Relaxed surfaces of Na2TaW5N8 (P-6m2)

Miller indices refer to the conventional cell with roughly a = 2.9 Å, c = 23.3 Å. A slab's termination, or an adsorbate's site, needn't be the most stable one. Unless it was free, the lattice is the bulk crystal's, which may come from another functional.

A (0001) slab (16 N, 4 Na, 2 Ta and 10 W atoms), relaxed in RPBE with the first 27 atoms held:
32
Lattice="2.9335 0 0 0 5.081 0 0 0 38.3842" pbc="T T F"
Na 0 0.004 6.353
N 1.467 0.846 7.96
N 0 3.39 7.974
W 0 1.694 9.17
W 1.467 4.234 9.17
N 1.467 0.847 10.598
N 0 3.387 10.598
Ta 0 1.694 12.062
Ta 1.467 4.234 12.062
N 1.467 0.847 13.526
N 0 3.387 13.526
W 0 1.694 14.954
W 1.467 4.234 14.954
N 1.467 0.847 16.181
N 0 3.387 16.181
Na 0 0 17.924
Na 1.467 2.541 17.924
N 0 1.694 19.737
N 1.467 4.234 19.737
W 1.467 0.847 20.949
W 0 3.387 20.949
N 0 1.694 22.413
N 1.467 4.234 22.413
W 1.467 0.847 23.804
W 0 3.387 23.804
N 0 1.694 25.195
N 1.467 4.234 25.195
W 1.467 0.837 26.687
W 0 3.396 26.654
N 0 1.697 27.874
N 1.467 4.231 27.854
Na 1.467 2.542 29.513

A (0001) slab with O added as an adsorbate (32 N, 8 Na, 1 O, 4 Ta and 20 W atoms), relaxed in RPBE with the first 54 atoms held:
65
Lattice="2.9335 5.081 0 -2.9335 5.081 0 0 0 38.3842" pbc="T T F"
Na -1.467 7.617 6.385
Na 1.467 7.617 6.385
N 0 1.695 8.023
N -1.467 4.231 8.039
N 1.467 4.231 8.039
N 0 6.776 8.023
W 0 3.387 9.226
W -1.467 5.928 9.226
W 1.467 5.928 9.226
W 0 8.468 9.226
N 0 1.694 10.689
N -1.467 4.234 10.689
N 1.467 4.234 10.689
N 0 6.775 10.689
W 0 3.387 12.08
W -1.467 5.928 12.08
W 1.467 5.928 12.08
W 0 8.468 12.08
N 0 1.694 13.471
N -1.467 4.234 13.471
N 1.467 4.234 13.471
N 0 6.775 13.471
W 0 3.387 14.935
W -1.467 5.928 14.935
W 1.467 5.928 14.935
W 0 8.468 14.935
N 0 1.694 16.147
N -1.467 4.234 16.147
N 1.467 4.234 16.147
N 0 6.775 16.147
Na 0 0 17.96
Na -1.467 2.541 17.96
Na 1.467 2.541 17.96
Na 0 5.081 17.96
N 0 3.387 19.704
N -1.467 5.928 19.704
N 1.467 5.928 19.704
N 0 8.468 19.704
W 0 1.694 20.93
W -1.467 4.234 20.93
W 1.467 4.234 20.93
W 0 6.775 20.93
N 0 3.387 22.358
N -1.467 5.928 22.358
N 1.467 5.928 22.358
N 0 8.468 22.358
Ta 0 1.694 23.822
Ta -1.467 4.234 23.822
Ta 1.467 4.234 23.822
Ta 0 6.775 23.822
N 0 3.387 25.287
N -1.467 5.928 25.287
N 1.467 5.928 25.287
N 0 8.468 25.287
W 0 1.68 26.719
W -1.48 4.243 26.721
W 1.48 4.243 26.721
W 0 6.776 26.691
N -1.46 5.934 27.921
N 1.46 5.934 27.921
N 0 8.463 27.921
N 0 3.389 28.032
O 0 3.388 29.373
Na 0 0.006 29.543
Na 0 6.781 29.634

A (0001) slab with O added as an adsorbate (32 N, 8 Na, 1 O, 4 Ta and 20 W atoms), relaxed in RPBE with the first 54 atoms held:
65
Lattice="2.9335 5.081 0 -2.9335 5.081 0 0 0 38.3842" pbc="T T F"
Na 0 0.004 6.353
Na 0 5.085 6.353
N 0 3.39 7.974
N -1.467 5.927 7.96
N 1.467 5.927 7.96
N 0 8.471 7.974
W 0 1.694 9.17
W -1.467 4.234 9.17
W 1.467 4.234 9.17
W 0 6.775 9.17
N 0 3.387 10.598
N -1.467 5.928 10.598
N 1.467 5.928 10.598
N 0 8.468 10.598
Ta 0 1.694 12.062
Ta -1.467 4.234 12.062
Ta 1.467 4.234 12.062
Ta 0 6.775 12.062
N 0 3.387 13.526
N -1.467 5.928 13.526
N 1.467 5.928 13.526
N 0 8.468 13.526
W 0 1.694 14.954
W -1.467 4.234 14.954
W 1.467 4.234 14.954
W 0 6.775 14.954
N 0 3.387 16.181
N -1.467 5.928 16.181
N 1.467 5.928 16.181
N 0 8.468 16.181
Na 0 0 17.924
Na -1.467 2.541 17.924
Na 1.467 2.541 17.924
Na 0 5.081 17.924
N 0 1.694 19.737
N -1.467 4.234 19.737
N 1.467 4.234 19.737
N 0 6.775 19.737
W 0 3.387 20.949
W -1.467 5.928 20.949
W 1.467 5.928 20.949
W 0 8.468 20.949
N 0 1.694 22.413
N -1.467 4.234 22.413
N 1.467 4.234 22.413
N 0 6.775 22.413
W 0 3.387 23.804
W -1.467 5.928 23.804
W 1.467 5.928 23.804
W 0 8.468 23.804
N 0 1.694 25.195
N -1.467 4.234 25.195
N 1.467 4.234 25.195
N 0 6.775 25.195
W -1.467 5.927 26.636
W -0.013 3.379 26.658
W 1.467 5.943 26.658
W 0.013 8.46 26.658
N 0.009 1.688 27.854
N -1.467 4.244 27.854
N -0.009 6.769 27.854
N 1.467 4.234 27.972
O 1.467 4.234 29.306
Na 1.467 7.62 29.497
Na -1.467 5.926 29.592

A (0001) slab (32 N, 8 Na, 4 Ta and 20 W atoms), relaxed in RPBE with the first 54 atoms held:
64
Lattice="2.9335 5.081 0 -2.9335 5.081 0 0 0 38.3842" pbc="T T F"
Na -1.467 7.617 6.385
Na 1.467 7.617 6.385
N 0 1.695 8.023
N -1.467 4.231 8.039
N 1.467 4.231 8.039
N 0 6.776 8.023
W 0 3.387 9.226
W -1.467 5.928 9.226
W 1.467 5.928 9.226
W 0 8.468 9.226
N 0 1.694 10.689
N -1.467 4.234 10.689
N 1.467 4.234 10.689
N 0 6.775 10.689
W 0 3.387 12.08
W -1.467 5.928 12.08
W 1.467 5.928 12.08
W 0 8.468 12.08
N 0 1.694 13.471
N -1.467 4.234 13.471
N 1.467 4.234 13.471
N 0 6.775 13.471
W 0 3.387 14.935
W -1.467 5.928 14.935
W 1.467 5.928 14.935
W 0 8.468 14.935
N 0 1.694 16.147
N -1.467 4.234 16.147
N 1.467 4.234 16.147
N 0 6.775 16.147
Na 0 0 17.96
Na -1.467 2.541 17.96
Na 1.467 2.541 17.96
Na 0 5.081 17.96
N 0 3.387 19.704
N -1.467 5.928 19.704
N 1.467 5.928 19.704
N 0 8.468 19.704
W 0 1.694 20.93
W -1.467 4.234 20.93
W 1.467 4.234 20.93
W 0 6.775 20.93
N 0 3.387 22.358
N -1.467 5.928 22.358
N 1.467 5.928 22.358
N 0 8.468 22.358
Ta 0 1.694 23.822
Ta -1.467 4.234 23.822
Ta 1.467 4.234 23.822
Ta 0 6.775 23.822
N 0 3.387 25.287
N -1.467 5.928 25.287
N 1.467 5.928 25.287
N 0 8.468 25.287
W 0 1.704 26.735
W -1.457 4.229 26.735
W 1.457 4.229 26.735
W 0 6.775 26.71
N 0 3.387 27.919
N -1.461 5.931 27.935
N 1.461 5.931 27.935
N 0 8.461 27.935
Na 0 0 29.548
Na 0 6.774 29.648

A (0001) slab (32 N, 8 Na, 4 Ta and 20 W atoms), relaxed in RPBE with the first 54 atoms held:
64
Lattice="2.9335 5.081 0 -2.9335 5.081 0 0 0 38.3842" pbc="T T F"
Na 0 0.004 6.353
Na 0 5.085 6.353
N 0 3.39 7.974
N -1.467 5.927 7.96
N 1.467 5.927 7.96
N 0 8.471 7.974
W 0 1.694 9.17
W -1.467 4.234 9.17
W 1.467 4.234 9.17
W 0 6.775 9.17
N 0 3.387 10.598
N -1.467 5.928 10.598
N 1.467 5.928 10.598
N 0 8.468 10.598
Ta 0 1.694 12.062
Ta -1.467 4.234 12.062
Ta 1.467 4.234 12.062
Ta 0 6.775 12.062
N 0 3.387 13.526
N -1.467 5.928 13.526
N 1.467 5.928 13.526
N 0 8.468 13.526
W 0 1.694 14.954
W -1.467 4.234 14.954
W 1.467 4.234 14.954
W 0 6.775 14.954
N 0 3.387 16.181
N -1.467 5.928 16.181
N 1.467 5.928 16.181
N 0 8.468 16.181
Na 0 0 17.924
Na -1.467 2.541 17.924
Na 1.467 2.541 17.924
Na 0 5.081 17.924
N 0 1.694 19.737
N -1.467 4.234 19.737
N 1.467 4.234 19.737
N 0 6.775 19.737
W 0 3.387 20.949
W -1.467 5.928 20.949
W 1.467 5.928 20.949
W 0 8.468 20.949
N 0 1.694 22.413
N -1.467 4.234 22.413
N 1.467 4.234 22.413
N 0 6.775 22.413
W 0 3.387 23.804
W -1.467 5.928 23.804
W 1.467 5.928 23.804
W 0 8.468 23.804
N 0 1.694 25.195
N -1.467 4.234 25.195
N 1.467 4.234 25.195
N 0 6.775 25.195
W 0.011 3.393 26.675
W -1.467 5.928 26.652
W 1.467 5.916 26.675
W -0.011 8.474 26.675
N 0.006 1.69 27.868
N -1.467 4.241 27.868
N 1.467 4.234 27.851
N -0.006 6.771 27.868
Na -1.467 2.54 29.515
Na -1.467 5.927 29.617
